Relaxed structures: Pm-3n V3Ge(100) on Fm-3m Pb(100)

5 cells of V3Ge(100) on 9 of Pb(100), with [02-1] along [011]; the film is strained by −0.5% and −0.5% in the plane and +0.5% along its normal. The learned potential PET-MAD placed the film on the substrate, for up to three pairs of terminations. DFT then relaxed up to 6 Å on each side of the interface, with the rest of the substrate held and the rest of the film rigid, and the same atoms of each slab alone.

The interface (25 Ge, 45 Pb and 75 V atoms), relaxed in r2SCAN+rVV10:
145
Lattice="10.5272 0 0 0 10.5272 0 0 0 35.84" pbc="T T F"
Pb 3.507 3.505 6.732
Pb 7.016 3.505 6.732
Pb 10.525 3.505 6.732
Pb 3.507 7.014 6.732
Pb 7.016 7.014 6.732
Pb 10.525 7.014 6.732
Pb 3.507 10.523 6.732
Pb 7.016 10.523 6.732
Pb 10.525 10.523 6.732
Pb 1.749 1.749 9.101
Pb 5.258 1.749 9.101
Pb 8.767 1.749 9.101
Pb 1.749 5.258 9.101
Pb 5.258 5.258 9.101
Pb 8.767 5.258 9.101
Pb 1.749 8.767 9.101
Pb 5.258 8.767 9.101
Pb 8.767 8.767 9.101
Pb 0 0 11.665
Pb 3.509 0 11.665
Pb 7.018 0 11.665
Pb 0 3.509 11.665
Pb 3.509 3.509 11.665
Pb 7.018 3.509 11.665
Pb 0 7.018 11.665
Pb 3.509 7.018 11.665
Pb 7.018 7.018 11.665
Pb 8.782 5.333 13.871
Pb 1.717 1.75 14.041
Pb 5.181 5.196 14.023
Pb 1.717 8.82 14.046
Pb 5.305 1.666 14.058
Pb 8.793 1.77 14.126
Pb 1.779 5.236 14.116
Pb 8.671 8.801 14.122
Pb 5.253 8.767 14.262
Pb 8.57 4.015 16.73
Pb 4.222 3.201 16.812
Pb 3.808 10.196 16.838
Pb 0.412 10.346 16.841
Pb 7.17 1.099 16.934
Pb 1.104 3.395 16.895
Pb 2.08 7.119 16.895
Pb 9.22 7.384 16.936
Pb 5.825 6.072 17.006
V 2.3 1.386 18.512
V 6.458 3.563 18.519
V 0.174 5.546 18.495
V 4.331 7.911 18.5
V 8.577 9.713 18.489
V 0.1 8.223 19.642
V 2.327 9.318 19.595
Ge 0.133 0.366 19.715
V 6.525 0.88 19.743
V 8.507 1.937 19.662
Ge 4.384 2.433 19.738
V 0.189 2.984 19.737
V 2.217 4.015 19.685
Ge 8.575 4.588 19.747
V 4.441 5.081 19.663
Ge 2.28 6.642 19.739
V 8.608 7.229 19.738
Ge 6.47 8.78 19.718
V 4.33 10.331 19.729
V 6.437 6.153 19.787
V 2.25 1.417 20.785
V 6.477 3.51 20.796
V 0.155 5.619 20.786
V 4.385 7.695 20.789
V 8.57 9.841 20.779
V 3.849 3.502 22.05
V 0.667 9.835 22.044
Ge 3.303 9.817 22.043
V 4.888 1.4 22.078
Ge 7.531 1.407 22.072
V 10.168 1.403 22.06
Ge 1.21 3.515 22.07
V 9.1 3.515 22.06
V 2.773 5.613 22.065
Ge 5.412 5.607 22.083
V 8.057 5.623 22.082
V 1.749 7.713 22.053
V 6.998 7.731 22.064
Ge 9.641 7.729 22.058
V 5.947 9.818 22.063
V 2.259 1.398 23.23
V 6.469 3.51 23.242
V 0.164 5.615 23.234
V 4.356 7.731 23.235
V 8.584 9.821 23.238
Ge 0.155 0.35 24.418
V 6.476 0.88 24.416
V 8.574 1.928 24.419
Ge 4.366 2.455 24.418
V 0.16 2.985 24.416
V 2.258 4.033 24.419
Ge 8.577 4.561 24.418
V 4.371 5.091 24.416
V 6.469 6.139 24.419
Ge 2.261 6.666 24.418
V 8.582 7.196 24.416
V 0.153 8.244 24.419
Ge 6.472 8.772 24.418
V 2.265 9.302 24.416
V 4.364 10.35 24.419
V 2.26 1.405 25.616
V 6.471 3.511 25.616
V 0.155 5.616 25.616
V 4.366 7.722 25.616
V 8.577 9.827 25.616
Ge 7.522 1.405 26.71
Ge 1.206 3.51 26.71
Ge 5.416 5.615 26.71
Ge 9.627 7.721 26.71
Ge 3.311 9.826 26.71
V 4.891 1.404 26.78
V 10.153 1.405 26.772
V 3.837 3.51 26.772
V 9.102 3.51 26.78
V 2.786 5.615 26.78
V 8.048 5.615 26.772
V 1.732 7.721 26.772
V 6.997 7.721 26.78
V 0.68 9.826 26.78
V 5.942 9.826 26.772
V 2.258 1.408 28.067
V 6.469 3.513 28.067
V 0.153 5.619 28.067
V 4.364 7.724 28.067
V 8.575 9.83 28.067
V 6.602 0.949 29.049
V 8.445 1.87 29.045
V 0.286 3.054 29.049
V 2.128 3.975 29.045
V 4.497 5.16 29.049
V 6.339 6.08 29.045
V 8.708 7.265 29.049
V 0.023 8.186 29.045
V 2.391 9.371 29.049
V 4.234 10.291 29.045
Ge 0.149 0.357 29.115
Ge 4.36 2.463 29.115
Ge 8.571 4.568 29.115
Ge 2.255 6.674 29.115
Ge 6.466 8.779 29.115

The strained slab of Pm-3n V3Ge(100) alone (25 Ge and 75 V atoms), relaxed in r2SCAN+rVV10:
100
Lattice="10.5272 0 0 0 10.5272 0 0 0 24" pbc="T T F"
V 2.268 1.41 6.734
V 6.481 3.513 6.734
V 0.165 5.617 6.734
V 4.374 7.726 6.734
V 8.586 9.828 6.734
Ge 0.164 0.354 7.758
Ge 4.375 2.459 7.758
Ge 8.586 4.565 7.758
Ge 2.27 6.67 7.758
Ge 6.481 8.776 7.758
V 6.518 0.906 7.896
V 8.548 1.907 7.895
V 0.202 3.011 7.896
V 2.233 4.012 7.895
V 4.413 5.117 7.896
V 6.443 6.117 7.895
V 8.623 7.223 7.896
V 0.127 8.223 7.895
V 2.308 9.328 7.896
V 4.338 10.328 7.895
V 2.27 1.407 8.899
V 6.481 3.512 8.899
V 0.165 5.618 8.899
V 4.375 7.723 8.899
V 8.586 9.828 8.899
V 4.893 1.412 10.175
Ge 7.534 1.407 10.225
V 10.175 1.402 10.174
Ge 1.218 3.512 10.225
V 3.859 3.507 10.174
V 9.104 3.517 10.175
V 2.787 5.623 10.175
Ge 5.429 5.618 10.225
V 8.07 5.612 10.174
V 1.754 7.718 10.174
V 6.998 7.728 10.175
Ge 9.64 7.723 10.225
V 0.682 9.833 10.175
Ge 3.323 9.829 10.225
V 5.964 9.823 10.174
V 2.269 1.407 11.382
V 6.48 3.512 11.382
V 0.164 5.617 11.382
V 4.375 7.723 11.382
V 8.586 9.828 11.382
Ge 0.164 0.352 12.549
V 6.485 0.882 12.547
Ge 4.375 2.457 12.549
V 0.168 2.987 12.547
Ge 8.586 4.563 12.549
V 4.379 5.093 12.547
Ge 2.269 6.668 12.549
V 8.59 7.198 12.547
Ge 6.48 8.774 12.549
V 2.274 9.304 12.547
V 8.583 1.93 12.55
V 2.267 4.035 12.55
V 6.478 6.141 12.55
V 0.161 8.246 12.55
V 4.372 10.351 12.55
V 2.269 1.407 13.748
V 6.48 3.513 13.748
V 0.163 5.618 13.748
V 4.374 7.724 13.748
V 8.585 9.829 13.748
Ge 7.53 1.407 14.841
Ge 1.214 3.512 14.841
Ge 5.425 5.617 14.841
Ge 9.636 7.723 14.841
Ge 3.32 9.828 14.841
V 4.9 1.406 14.911
V 10.162 1.407 14.903
V 3.846 3.512 14.903
V 9.111 3.512 14.911
V 2.794 5.617 14.911
V 8.056 5.617 14.903
V 1.74 7.723 14.903
V 7.005 7.723 14.911
V 0.689 9.828 14.911
V 5.951 9.828 14.903
V 2.267 1.41 16.198
V 6.478 3.515 16.198
V 0.162 5.621 16.198
V 4.372 7.726 16.198
V 8.583 9.832 16.198
Ge 0.158 0.359 17.247
V 6.611 0.951 17.181
V 8.453 1.872 17.176
Ge 4.369 2.465 17.247
V 0.294 3.056 17.181
V 2.137 3.977 17.176
Ge 8.58 4.57 17.247
V 4.505 5.162 17.181
V 6.348 6.082 17.176
Ge 2.264 6.676 17.247
V 8.716 7.267 17.181
V 0.032 8.188 17.176
Ge 6.474 8.781 17.247
V 2.4 9.373 17.181
V 4.242 10.293 17.176

The interface (25 Ge, 45 Pb and 75 V atoms), relaxed in r2SCAN+rVV10:
145
Lattice="10.5272 0 0 0 10.5272 0 0 0 36" pbc="T T F"
Pb 3.507 3.505 6.55
Pb 7.016 3.505 6.55
Pb 10.525 3.505 6.55
Pb 3.507 7.014 6.55
Pb 7.016 7.014 6.55
Pb 10.525 7.014 6.55
Pb 3.507 10.523 6.55
Pb 7.016 10.523 6.55
Pb 10.525 10.523 6.55
Pb 1.749 1.749 8.92
Pb 5.258 1.749 8.92
Pb 8.767 1.749 8.92
Pb 1.749 5.258 8.92
Pb 5.258 5.258 8.92
Pb 8.767 5.258 8.92
Pb 1.749 8.767 8.92
Pb 5.258 8.767 8.92
Pb 8.767 8.767 8.92
Pb 0 0 11.483
Pb 3.509 0 11.483
Pb 7.018 0 11.483
Pb 0 3.509 11.483
Pb 3.509 3.509 11.483
Pb 7.018 3.509 11.483
Pb 0 7.018 11.483
Pb 3.509 7.018 11.483
Pb 7.018 7.018 11.483
Pb 8.845 1.777 13.828
Pb 8.686 8.761 13.836
Pb 5.437 1.614 13.897
Pb 1.701 5.263 13.885
Pb 5.306 5.255 13.887
Pb 8.769 5.264 13.939
Pb 1.559 8.901 13.901
Pb 4.957 8.653 14.049
Pb 2.042 1.869 14.056
Pb 0.117 0.753 16.311
Pb 4.162 3.351 16.272
Pb 2.854 7.16 16.275
Pb 6.85 9.791 16.311
Pb 6.141 6.378 16.945
Pb 7.629 2.45 16.996
Pb 0.888 4.169 16.981
Pb 9.86 8.082 17.002
Pb 3.476 10.525 16.989
V 5.014 2.124 18.931
V 1.917 8.408 18.93
V 6.107 0.025 18.953
Ge 8.728 0.003 19.036
Ge 2.374 2.098 19.04
V 10.27 2.11 18.955
V 3.953 4.215 18.969
V 9.243 4.195 18.997
V 2.967 6.316 18.979
V 8.216 6.33 19.01
Ge 4.556 8.427 19.04
V 7.185 8.422 18.952
V 0.822 10.501 18.952
Ge 6.594 4.239 19.071
Ge 0.33 6.292 19.078
V 7.667 2.11 20.003
V 1.359 4.194 20.021
V 5.561 6.331 20.014
V 9.781 8.421 20.008
V 3.462 10.526 19.985
V 9.777 0.504 21.312
Ge 5.558 1.06 21.278
V 1.358 1.585 21.321
V 3.447 2.618 21.308
Ge 9.775 3.153 21.308
V 5.566 3.697 21.33
V 7.667 4.727 21.326
Ge 3.461 5.263 21.309
V 9.78 5.801 21.325
V 1.357 6.831 21.335
Ge 7.671 7.375 21.31
V 3.476 7.91 21.306
V 5.563 8.944 21.324
Ge 1.364 9.468 21.278
V 7.672 10.024 21.309
V 3.461 0 22.457
V 7.665 2.104 22.462
V 1.353 4.209 22.469
V 5.566 6.318 22.469
V 9.783 8.422 22.463
V 0.837 0.006 23.647
V 5.048 2.112 23.644
V 1.872 8.416 23.644
V 6.083 10.522 23.646
Ge 8.723 0 23.67
Ge 2.41 2.104 23.673
V 10.295 2.094 23.653
V 3.979 4.203 23.653
Ge 6.618 4.211 23.677
V 9.257 4.219 23.657
Ge 0.3 6.316 23.678
V 2.94 6.325 23.654
V 8.189 6.307 23.658
Ge 4.51 8.423 23.673
V 7.151 8.433 23.652
V 7.67 2.104 24.834
V 1.353 4.209 24.834
V 5.564 6.315 24.834
V 9.775 8.42 24.834
V 3.459 10.526 24.834
V 9.774 0.527 26.037
Ge 5.563 1.053 25.966
V 1.355 1.581 26.035
V 3.458 2.633 26.037
Ge 9.774 3.159 25.966
V 5.566 3.686 26.035
V 7.668 4.738 26.037
Ge 3.457 5.264 25.966
V 9.777 5.791 26.035
V 1.352 6.844 26.037
Ge 7.668 7.37 25.966
V 3.461 7.897 26.035
V 5.563 8.949 26.037
Ge 1.352 9.475 25.966
V 7.671 10.002 26.035
V 3.459 -0.001 27.318
V 7.669 2.105 27.318
V 1.353 4.21 27.318
V 5.564 6.316 27.318
V 9.775 8.421 27.318
V 6.061 0.048 28.299
V 5.062 2.05 28.308
V 10.272 2.153 28.299
V 9.273 4.155 28.308
V 3.956 4.259 28.299
V 2.957 6.261 28.308
V 8.167 6.364 28.299
V 7.168 8.366 28.308
V 1.851 8.47 28.299
V 0.851 10.472 28.308
Ge 2.402 2.104 28.501
Ge 6.613 4.209 28.501
Ge 0.297 6.315 28.501
Ge 4.508 8.42 28.501
Ge 8.719 10.526 28.501
V 3.453 -0.001 29.461
V 7.664 2.105 29.461
V 1.347 4.21 29.461
V 5.558 6.316 29.461
V 9.769 8.421 29.461

The strained slab of Pm-3n V3Ge(100) alone (25 Ge and 75 V atoms), relaxed in r2SCAN+rVV10:
100
Lattice="10.5272 0 0 0 10.5272 0 0 0 24" pbc="T T F"
Ge 2.417 2.113 6.673
Ge 6.61 4.209 6.683
Ge 0.293 6.315 6.655
Ge 4.506 8.422 6.683
Ge 8.7 10.518 6.674
V 6.009 0.161 6.831
V 5.108 1.94 6.828
V 2.985 6.181 6.815
V 8.129 6.456 6.813
V 0.816 0.013 6.889
V 10.298 2.098 6.884
V 9.232 4.249 6.926
V 3.953 4.287 6.879
V 7.168 8.336 6.875
V 1.884 8.379 6.927
V 7.705 2.125 7.744
V 1.325 4.203 7.736
V 9.793 8.429 7.736
V 3.411 10.506 7.744
V 5.556 6.315 7.751
V 9.757 0.518 9.077
V 1.359 1.586 9.077
V 3.452 2.615 9.072
V 5.566 3.699 9.077
V 7.655 4.727 9.081
V 9.769 5.799 9.071
V 1.345 6.832 9.071
V 3.461 7.903 9.08
V 5.549 8.932 9.077
V 7.664 10.016 9.071
Ge 5.558 1.052 9.174
Ge 9.775 3.152 9.151
Ge 3.448 5.261 9.167
Ge 7.667 7.37 9.168
Ge 1.341 9.478 9.151
V 7.671 2.112 10.272
V 1.343 4.201 10.266
V 5.558 6.315 10.271
V 9.774 8.43 10.266
V 3.445 10.519 10.271
V 0.832 0.001 11.449
Ge 8.715 -0.001 11.449
Ge 2.4 2.103 11.449
V 10.283 2.102 11.449
Ge 0.294 6.315 11.445
V 5.039 2.111 11.454
V 3.968 4.202 11.457
Ge 6.609 4.209 11.453
V 9.253 4.219 11.452
V 2.938 6.319 11.455
V 8.177 6.311 11.454
V 1.863 8.412 11.451
Ge 4.506 8.421 11.452
V 7.147 8.428 11.458
V 6.077 10.52 11.454
V 7.662 2.103 12.625
V 1.346 4.208 12.625
V 5.556 6.314 12.625
V 9.767 8.419 12.625
V 3.451 10.524 12.625
V 9.766 0.526 13.828
Ge 5.555 1.052 13.757
V 1.348 1.579 13.826
V 3.45 2.631 13.828
Ge 9.766 3.157 13.757
V 5.559 3.685 13.826
V 7.661 4.737 13.828
Ge 3.45 5.263 13.757
V 9.769 5.79 13.826
V 1.345 6.842 13.828
Ge 7.661 7.368 13.757
V 3.453 7.896 13.826
V 5.555 8.948 13.828
Ge 1.344 9.474 13.757
V 7.664 10.001 13.826
V 7.662 2.103 15.109
V 1.346 4.209 15.109
V 5.556 6.314 15.109
V 9.767 8.42 15.109
V 3.451 10.525 15.109
V 6.054 0.046 16.09
V 5.055 2.049 16.099
V 10.265 2.152 16.09
V 9.265 4.154 16.099
V 3.949 4.257 16.09
V 2.949 6.26 16.099
V 8.159 6.363 16.09
V 7.16 8.365 16.099
V 1.843 8.468 16.09
V 0.844 10.47 16.099
Ge 2.395 2.103 16.292
Ge 6.606 4.208 16.292
Ge 0.289 6.314 16.292
Ge 4.5 8.419 16.292
Ge 8.711 10.524 16.292
V 7.656 2.104 17.252
V 1.34 4.209 17.252
V 5.551 6.314 17.252
V 9.762 8.42 17.252
V 3.445 10.525 17.252
